Relaxed structures: P63/mmc AgAlO2(10-10) on Fm-3m MgO(100)

1 cell of AgAlO2(10-10) on 4 of MgO(100), with [1-210] along [011]; the film is strained by +3.1% and −3.2% in the plane and +0.1% along its normal. The learned potential PET-MAD placed the film on the substrate, for up to three pairs of terminations. DFT then relaxed up to 6 Å on each side of the interface, with the rest of the substrate held and the rest of the film rigid, and the same atoms of each slab alone.

The strained slab of P63/mmc AgAlO2(10-10) alone (16 Ag, 16 Al and 32 O atoms), relaxed in r2SCAN+rVV10:
64
Lattice="2.9591 0 0 0 11.8363 0 0 0 33.6" pbc="T T F"
Ag 0.001 7.389 7.104
O 0 5.307 7.278
O 0 9.471 7.281
Al 1.48 4.627 8.129
Al 1.48 10.151 8.132
Ag 0.001 1.471 8.863
O 0 3.522 8.868
O 0 11.256 8.869
Ag 1.48 7.39 9.714
O 1.48 5.351 9.806
O 1.48 9.429 9.809
Al 0.001 4.406 10.588
Al 0 10.374 10.59
Ag 1.481 1.472 11.396
O 1.48 3.507 11.408
O 1.48 11.274 11.409
O 0.001 5.338 12.237
Ag 0.001 7.391 12.221
O 0.001 9.444 12.24
Al 1.481 4.432 13.068
Al 1.48 10.351 13.071
Ag 0.002 1.474 13.903
O 0 3.52 13.901
O 0.002 11.264 13.902
O 1.482 5.345 14.723
Ag 1.482 7.392 14.719
O 1.48 9.438 14.726
Al 0.001 4.432 15.555
Al 0.001 10.351 15.558
Ag 1.482 1.474 16.39
O 1.48 3.52 16.388
O 1.482 11.264 16.389
O 0.002 5.345 17.21
Ag 0.002 7.392 17.206
O 0 9.438 17.213
Al 1.481 4.432 18.042
Al 1.48 10.351 18.045
Ag 0.002 1.474 18.877
O 0 3.52 18.875
O 0.002 11.264 18.876
O 1.482 5.345 19.697
Ag 1.482 7.392 19.693
O 1.48 9.438 19.7
Al 0.001 4.432 20.529
Al 0.001 10.351 20.532
Ag 1.483 1.473 21.376
O 1.48 3.526 21.352
O 1.481 11.256 21.355
O 0.002 5.356 22.181
Ag 0.004 7.391 22.203
O 0.001 9.426 22.183
Al 1.48 4.455 23.007
Al 1.48 10.326 23.01
O 0.001 3.512 23.781
O 0.002 11.268 23.783
Ag 0.003 1.472 23.879
O 1.48 5.333 24.725
Ag 1.482 7.391 24.728
O 1.479 9.446 24.727
Al 0 4.233 25.47
Al 2.958 10.545 25.471
O 1.479 3.551 26.32
O 1.479 11.225 26.32
Ag 1.483 1.47 26.507
